Relaxed structures from a DFT study of SiCl2N(C(CH3)(NCH(CH3)2))(CH(CH3)2) adsorbed on Ni-terminated δ-Ni2Si(100) (axes b < a < c)

They can include metastable forms and reference structures, such as a clean host or a free molecule. Learned potentials proposed many of the starting structures, and made any amorphous part.

A slab (C8Cl2H17N2Ni72Si37), relaxed in rev-vdW-DF2 with the first 48 atoms held:
138
Lattice="13.1821 0 0 -5.6624 11.904 0 0 0 25" pbc="T T F"
Ni -0.02 1.707 6
Ni 10.021 3.691 6
Ni 6.881 5.675 6
Ni 3.74 7.659 6
Ni 0.599 9.643 6
Ni -2.542 11.627 6
Ni 4.464 1.849 6.646
Ni 1.323 3.833 6.646
Ni -1.818 5.817 6.646
Ni 8.223 7.801 6.646
Ni 5.083 9.785 6.646
Ni 1.942 11.769 6.646
Si 8.826 1.8 6.872
Si 5.686 3.784 6.872
Si 2.545 5.768 6.872
Si -0.596 7.752 6.872
Si -3.737 9.736 6.872
Si 6.305 11.72 6.872
Si 2.235 1.8 7.232
Si -0.905 3.784 7.232
Si 9.136 5.768 7.232
Si 5.995 7.752 7.232
Si 2.854 9.736 7.232
Si -0.286 11.72 7.232
Ni 11.055 1.849 7.459
Ni 7.914 3.833 7.459
Ni 4.773 5.817 7.459
Ni 1.632 7.801 7.459
Ni -1.508 9.785 7.459
Ni -4.649 11.769 7.459
Ni 6.571 1.707 8.104
Ni 3.43 3.691 8.104
Ni 0.289 5.675 8.104
Ni -2.851 7.659 8.104
Ni 7.19 9.643 8.104
Ni 4.049 11.627 8.104
Ni 3.47 0.277 8.508
Ni 0.33 2.261 8.508
Ni 10.371 4.245 8.508
Ni 7.23 6.229 8.508
Ni 4.09 8.213 8.508
Ni 0.949 10.197 8.508
Ni 12.169 0.135 9.154
Ni 9.028 2.119 9.154
Ni 5.887 4.103 9.154
Ni 2.747 6.087 9.154
Ni -0.394 8.071 9.154
Ni -3.535 10.055 9.154
Si -1.61 6.126 9.328
Si 8.426 8.119 9.307
Si 5.278 10.113 9.325
Si 7.803 0.188 9.352
Si 4.661 2.177 9.36
Si 1.534 4.15 9.369
Si 1.197 0.156 9.752
Si 11.234 2.134 9.79
Si 8.088 4.114 9.791
Si 4.951 6.1 9.79
Si 1.814 8.076 9.784
Si -1.326 10.065 9.778
Ni 5.555 0.111 9.915
Ni -0.716 4.063 9.92
Ni 9.319 6.06 9.894
Ni 6.184 8.058 9.881
Ni 3.038 10.028 9.917
Ni 2.417 2.087 9.952
Ni 10.024 0.247 10.528
Ni 6.893 2.226 10.538
Ni 3.756 4.215 10.543
Ni 0.617 6.171 10.546
Ni -2.517 8.129 10.585
Ni 7.523 10.199 10.599
Ni 10.049 3.752 11.043
Ni 3.776 7.713 11.046
Ni 0.662 9.698 11.022
Ni -2.56 11.66 11.04
Ni 0.015 1.671 11.066
Ni 6.911 5.741 11.051
Ni 8.212 7.802 11.538
Ni 4.441 1.825 11.587
Ni 1.296 3.781 11.6
Ni -1.856 5.794 11.559
Ni 5.085 9.761 11.555
Ni 1.935 11.754 11.585
Si -3.741 9.662 12.059
Ni 11.015 1.829 12.21
Si -0.922 3.752 12.236
Ni 7.893 3.823 12.209
Ni 4.744 5.787 12.229
Si 9.126 5.81 12.211
Si -0.648 7.663 12.179
Si 5.985 7.727 12.177
Ni 1.618 7.76 12.207
Si 2.854 9.716 12.247
Ni -1.479 9.767 12.169
Si -0.285 11.729 12.224
Si 6.251 11.659 12.175
Si 8.763 1.73 12.32
Si 2.215 1.751 12.299
Si 5.63 3.707 12.312
Si 2.481 5.664 12.326
Ni -4.658 11.703 12.431
Ni 6.541 1.677 12.913
Ni 3.399 3.632 12.909
Ni 0.236 5.632 12.902
Ni 4.035 11.583 12.883
Ni 7.179 9.601 12.998
Ni -2.858 7.704 13.057
H -0.661 9.603 14.464
Si -4.699 10.879 14.518
H 9.78 4.971 14.597
H -0.997 5.785 14.572
H -2.027 11.751 14.561
N -2.872 7.821 15.054
N -3.222 10.158 15.145
Cl 7.066 9.266 15.246
C -0.729 10.235 15.365
H 0.129 10.924 15.36
C -2.028 11.037 15.407
C 9.599 5.455 15.567
H 8.562 5.824 15.584
C -1.135 6.144 15.618
Cl 0.254 0.51 15.788
C -2.586 6.579 15.836
H -0.431 6.965 15.805
C -3.178 8.881 15.753
H -0.631 9.584 16.25
H 9.708 4.682 16.343
H -0.896 5.305 16.287
H 4.421 0.659 16.704
C -2.083 11.852 16.706
H 2.65 0.521 16.798
H -2.661 6.825 16.903
C -3.458 8.869 17.243
H 9.08 8.028 17.535
H -3.963 9.801 17.514
H -1.971 11.212 17.593
H -2.527 8.805 17.832

A slab (C8Cl2H17N2Ni72Si37), relaxed in rev-vdW-DF2 with the first 48 atoms held:
138
Lattice="13.1821 0 0 -5.6624 11.904 0 0 0 25" pbc="T T F"
Ni -0.02 1.707 6
Ni 10.021 3.691 6
Ni 6.881 5.675 6
Ni 3.74 7.659 6
Ni 0.599 9.643 6
Ni -2.542 11.627 6
Ni 4.464 1.849 6.646
Ni 1.323 3.833 6.646
Ni -1.818 5.817 6.646
Ni 8.223 7.801 6.646
Ni 5.083 9.785 6.646
Ni 1.942 11.769 6.646
Si 8.826 1.8 6.872
Si 5.686 3.784 6.872
Si 2.545 5.768 6.872
Si -0.596 7.752 6.872
Si -3.737 9.736 6.872
Si 6.305 11.72 6.872
Si 2.235 1.8 7.232
Si -0.905 3.784 7.232
Si 9.136 5.768 7.232
Si 5.995 7.752 7.232
Si 2.854 9.736 7.232
Si -0.286 11.72 7.232
Ni 11.055 1.849 7.459
Ni 7.914 3.833 7.459
Ni 4.773 5.817 7.459
Ni 1.632 7.801 7.459
Ni -1.508 9.785 7.459
Ni -4.649 11.769 7.459
Ni 6.571 1.707 8.104
Ni 3.43 3.691 8.104
Ni 0.289 5.675 8.104
Ni -2.851 7.659 8.104
Ni 7.19 9.643 8.104
Ni 4.049 11.627 8.104
Ni 3.47 0.277 8.508
Ni 0.33 2.261 8.508
Ni 10.371 4.245 8.508
Ni 7.23 6.229 8.508
Ni 4.09 8.213 8.508
Ni 0.949 10.197 8.508
Ni 12.169 0.135 9.154
Ni 9.028 2.119 9.154
Ni 5.887 4.103 9.154
Ni 2.747 6.087 9.154
Ni -0.394 8.071 9.154
Ni -3.535 10.055 9.154
Si -1.608 6.129 9.343
Si 8.425 8.119 9.305
Si 5.277 10.112 9.322
Si 7.802 0.188 9.353
Si 4.664 2.176 9.36
Si 1.533 4.151 9.362
Si 1.199 0.157 9.753
Si 11.232 2.136 9.788
Si 8.089 4.113 9.792
Si 4.951 6.101 9.79
Si 1.809 8.077 9.788
Si -1.326 10.058 9.783
Ni 5.554 0.11 9.915
Ni 2.42 2.087 9.946
Ni -0.716 4.065 9.921
Ni 9.321 6.062 9.895
Ni 6.181 8.057 9.883
Ni 3.037 10.027 9.916
Ni 10.022 0.248 10.526
Ni 6.894 2.225 10.539
Ni 3.759 4.215 10.541
Ni 0.615 6.175 10.537
Ni -2.512 8.123 10.602
Ni 7.52 10.196 10.592
Ni 10.051 3.756 11.043
Ni 6.913 5.738 11.048
Ni 0.657 9.702 11.023
Ni -2.548 11.655 11.037
Ni 0.013 1.683 11.056
Ni 3.766 7.707 11.053
Ni 8.2 7.806 11.532
Ni 5.081 9.759 11.55
Ni 4.443 1.826 11.587
Ni 1.307 3.782 11.588
Ni -1.853 5.796 11.579
Ni 1.932 11.75 11.586
Si -3.744 9.665 12.054
Ni 11.014 1.832 12.207
Si -0.908 3.749 12.236
Ni 7.894 3.818 12.213
Ni 4.753 5.786 12.227
Si 9.116 5.805 12.207
Si 5.984 7.732 12.187
Ni 1.595 7.765 12.21
Si 2.85 9.711 12.246
Ni -1.481 9.753 12.183
Si -0.291 11.724 12.226
Si 6.249 11.664 12.155
Si 8.762 1.725 12.324
Si 2.221 1.755 12.293
Si 5.632 3.704 12.319
Si 2.492 5.677 12.306
Si -0.677 7.641 12.282
Ni -4.657 11.712 12.397
Ni 6.54 1.671 12.915
Ni 3.399 3.639 12.908
Ni 0.261 5.618 12.892
Ni 4.036 11.58 12.879
Ni 7.178 9.616 12.993
Ni -2.926 7.706 13.082
H -2.406 5.099 14.437
H -0.691 9.61 14.464
Si -4.678 10.958 14.494
H -1.995 11.773 14.633
H 8.297 5.703 14.781
N -3.121 7.834 15.075
N -3.232 10.195 15.151
H -1.152 5.994 15.333
Cl 6.99 9.466 15.258
C -2.154 5.539 15.409
C -0.752 10.192 15.398
H 0.132 10.845 15.45
C -2.023 11.036 15.458
Cl 0.369 0.663 15.723
C 8.57 5.988 15.81
C -3.289 8.925 15.769
C 9.988 6.559 15.859
H -2.107 4.724 16.148
H 7.823 6.712 16.163
H -0.701 9.485 16.242
H 8.512 5.084 16.434
H 4.437 0.637 16.77
C -2.057 11.82 16.778
H 2.673 0.476 16.906
H -2.951 6.796 16.904
C -3.548 8.946 17.264
H -3.915 9.937 17.549
H 8.884 8.203 17.563
H -1.912 11.162 17.647
H -2.626 8.742 17.834

A slab (C8Cl2H17N2Ni72Si37), relaxed in rev-vdW-DF2 with the first 48 atoms held:
138
Lattice="13.1821 0 0 -5.6624 11.904 0 0 0 25" pbc="T T F"
Ni -0.02 1.707 6
Ni 10.021 3.691 6
Ni 6.881 5.675 6
Ni 3.74 7.659 6
Ni 0.599 9.643 6
Ni -2.542 11.627 6
Ni 4.464 1.849 6.646
Ni 1.323 3.833 6.646
Ni -1.818 5.817 6.646
Ni 8.223 7.801 6.646
Ni 5.083 9.785 6.646
Ni 1.942 11.769 6.646
Si 8.826 1.8 6.872
Si 5.686 3.784 6.872
Si 2.545 5.768 6.872
Si -0.596 7.752 6.872
Si -3.737 9.736 6.872
Si 6.305 11.72 6.872
Si 2.235 1.8 7.232
Si -0.905 3.784 7.232
Si 9.136 5.768 7.232
Si 5.995 7.752 7.232
Si 2.854 9.736 7.232
Si -0.286 11.72 7.232
Ni 11.055 1.849 7.459
Ni 7.914 3.833 7.459
Ni 4.773 5.817 7.459
Ni 1.632 7.801 7.459
Ni -1.508 9.785 7.459
Ni -4.649 11.769 7.459
Ni 6.571 1.707 8.104
Ni 3.43 3.691 8.104
Ni 0.289 5.675 8.104
Ni -2.851 7.659 8.104
Ni 7.19 9.643 8.104
Ni 4.049 11.627 8.104
Ni 3.47 0.277 8.508
Ni 0.33 2.261 8.508
Ni 10.371 4.245 8.508
Ni 7.23 6.229 8.508
Ni 4.09 8.213 8.508
Ni 0.949 10.197 8.508
Ni 12.169 0.135 9.154
Ni 9.028 2.119 9.154
Ni 5.887 4.103 9.154
Ni 2.747 6.087 9.154
Ni -0.394 8.071 9.154
Ni -3.535 10.055 9.154
Si 1.515 4.146 9.24
Si 4.682 2.163 9.337
Si 7.813 0.187 9.373
Si -1.627 6.141 9.353
Si 8.428 8.125 9.363
Si 5.284 10.112 9.366
Si 4.967 6.113 9.728
Si 1.194 0.148 9.79
Si 11.225 2.135 9.791
Si 8.081 4.118 9.804
Si 1.821 8.1 9.753
Si -1.329 10.065 9.788
Ni 5.564 0.094 9.925
Ni 2.438 2.108 9.871
Ni -0.723 4.085 9.893
Ni 9.312 6.052 9.931
Ni 6.181 8.046 9.919
Ni 3.039 10.027 9.946
Ni 10.041 0.242 10.544
Ni 6.898 2.211 10.541
Ni -2.537 8.171 10.529
Ni 7.511 10.154 10.534
Ni 3.858 4.227 10.649
Ni 0.6 6.25 10.6
Ni 3.764 7.642 11.008
Ni -2.51 11.686 11.042
Ni -0.004 1.744 11.053
Ni 10.054 3.755 11.056
Ni 6.79 5.7 11.091
Ni 0.637 9.625 11.054
Ni 1.312 3.804 11.434
Ni 4.422 1.849 11.569
Ni -1.76 5.771 11.606
Ni 8.206 7.742 11.59
Ni 5.048 9.743 11.592
Ni 1.912 11.73 11.603
Si 2.549 5.705 11.882
Si 2.184 1.768 12.153
Ni 11.026 1.822 12.226
Si -0.868 3.748 12.216
Ni 7.876 3.803 12.215
Si -0.624 7.681 12.184
Si 5.984 7.733 12.222
Ni -1.544 9.758 12.203
Ni -4.682 11.716 12.213
Si -0.309 11.704 12.244
Si 8.762 1.714 12.328
Si 5.585 3.73 12.269
Si 9.151 5.726 12.252
Si -3.802 9.633 12.327
Si 2.838 9.702 12.289
Si 6.239 11.633 12.316
Ni 1.641 7.757 12.395
Ni 4.726 5.832 12.589
Ni 6.513 1.682 12.895
Ni -2.855 7.602 12.875
Ni 7.153 9.589 12.9
Ni 4.014 11.578 12.909
Ni 3.227 3.658 13.016
Ni 0.485 5.535 13.017
H 3.685 0.984 14.401
Si 1.955 7.088 14.442
H -1.632 6.068 14.636
H 5.54 2.654 14.812
Cl 4.107 6.669 14.769
N 2.828 3.668 14.94
N 1.206 5.471 15.027
H -0.933 3.713 15.119
H 2.152 1.096 15.31
C 3.24 1.247 15.37
H -0.774 7.463 15.364
C -1.118 6.436 15.538
C 2.199 4.59 15.609
C 3.584 2.676 15.78
C 5.091 2.926 15.787
H 5.341 3.979 15.98
C -0.006 5.487 15.967
H 3.643 0.554 16.124
C -0.562 4.068 16.093
Cl 1.662 8.408 16.071
H -1.857 6.471 16.355
H 0.182 3.344 16.453
H 5.562 2.3 16.559
H 3.224 2.78 16.812
H -1.405 4.069 16.799
H 0.344 5.835 16.95
C 2.505 4.884 17.069
H 3.567 4.715 17.279
H 2.292 5.938 17.284
H 1.913 4.27 17.766

A slab (C8Cl2H17N2Ni72Si37), relaxed in rev-vdW-DF2 with the first 48 atoms held:
138
Lattice="13.1821 0 0 -5.6624 11.904 0 0 0 25" pbc="T T F"
Ni -0.02 1.707 6
Ni 10.021 3.691 6
Ni 6.881 5.675 6
Ni 3.74 7.659 6
Ni 0.599 9.643 6
Ni -2.542 11.627 6
Ni 4.464 1.849 6.646
Ni 1.323 3.833 6.646
Ni -1.818 5.817 6.646
Ni 8.223 7.801 6.646
Ni 5.083 9.785 6.646
Ni 1.942 11.769 6.646
Si 8.826 1.8 6.872
Si 5.686 3.784 6.872
Si 2.545 5.768 6.872
Si -0.596 7.752 6.872
Si -3.737 9.736 6.872
Si 6.305 11.72 6.872
Si 2.235 1.8 7.232
Si -0.905 3.784 7.232
Si 9.136 5.768 7.232
Si 5.995 7.752 7.232
Si 2.854 9.736 7.232
Si -0.286 11.72 7.232
Ni 11.055 1.849 7.459
Ni 7.914 3.833 7.459
Ni 4.773 5.817 7.459
Ni 1.632 7.801 7.459
Ni -1.508 9.785 7.459
Ni -4.649 11.769 7.459
Ni 6.571 1.707 8.104
Ni 3.43 3.691 8.104
Ni 0.289 5.675 8.104
Ni -2.851 7.659 8.104
Ni 7.19 9.643 8.104
Ni 4.049 11.627 8.104
Ni 3.47 0.277 8.508
Ni 0.33 2.261 8.508
Ni 10.371 4.245 8.508
Ni 7.23 6.229 8.508
Ni 4.09 8.213 8.508
Ni 0.949 10.197 8.508
Ni 12.169 0.135 9.154
Ni 9.028 2.119 9.154
Ni 5.887 4.103 9.154
Ni 2.747 6.087 9.154
Ni -0.394 8.071 9.154
Ni -3.535 10.055 9.154
Si 1.534 4.144 9.343
Si -1.62 6.127 9.256
Si 8.42 8.128 9.345
Si 7.805 0.191 9.367
Si 4.671 2.168 9.363
Si 5.28 10.108 9.36
Si 1.19 0.149 9.787
Si 11.229 2.126 9.792
Si 8.088 4.12 9.79
Si 4.953 6.096 9.79
Si 1.819 8.078 9.784
Si -1.325 10.084 9.751
Ni 5.561 0.108 9.945
Ni 2.422 2.083 9.925
Ni -0.718 4.071 9.888
Ni 9.321 6.072 9.887
Ni 6.182 8.043 9.92
Ni 3.033 10.029 9.929
Ni 10.034 0.24 10.543
Ni 6.899 2.232 10.543
Ni 3.754 4.197 10.535
Ni 7.503 10.16 10.528
Ni 0.642 6.144 10.589
Ni -2.531 8.225 10.6
Ni 0.006 1.761 11.047
Ni 10.046 3.744 11.047
Ni 3.787 7.719 11.03
Ni 0.595 9.68 11.022
Ni -2.51 11.621 11.045
Ni 6.916 5.739 11.056
Ni -1.826 5.805 11.456
Ni 4.441 1.811 11.591
Ni 1.269 3.817 11.583
Ni 8.271 7.762 11.592
Ni 5.069 9.764 11.593
Ni 1.916 11.744 11.597
Si -0.588 7.711 11.96
Si 2.222 1.772 12.241
Ni 11.024 1.825 12.22
Si -0.949 3.795 12.203
Ni 7.893 3.811 12.225
Si 2.448 5.673 12.248
Si 9.174 5.74 12.203
Ni 4.734 5.788 12.207
Si 6.004 7.728 12.239
Ni 1.652 7.781 12.22
Si -3.779 9.661 12.186
Ni -4.681 11.741 12.205
Si 8.764 1.722 12.322
Si 5.63 3.704 12.312
Si 2.841 9.738 12.259
Si 6.245 11.646 12.327
Si -0.307 11.691 12.29
Ni -1.531 9.751 12.395
Ni 6.534 1.667 12.91
Ni 3.387 3.649 12.882
Ni 7.18 9.6 12.877
Ni 4.019 11.592 12.917
Ni 0.127 5.734 13.029
Ni -2.686 7.544 13.019
H 1.174 3.449 14.482
H 8.166 7.377 14.536
Si -1.526 9.202 14.525
H 2.622 5.523 14.916
H 9.407 5.283 15.017
N -0.228 5.899 14.972
N -2.094 7.464 15.019
H 8.691 8.954 15.194
Cl 0.475 9.278 15.242
H -0.35 3.23 15.378
C 0.678 3.618 15.448
C 8.572 7.886 15.419
C -0.996 6.727 15.618
C 0.695 5.09 15.844
C 2.107 5.673 15.879
C -3.329 7.217 15.904
Cl -2.483 10.485 15.892
C 9.606 5.711 16.014
H 2.103 6.752 16.088
H 1.215 3.038 16.214
H 7.829 7.801 16.228
H 10.445 5.157 16.456
H 8.718 5.535 16.638
H 2.693 5.162 16.657
H 0.292 5.12 16.865
H -3.107 7.633 16.899
C -0.797 7.043 17.093
H 0.268 7.089 17.338
H -1.225 8.025 17.325
H -1.273 6.3 17.752
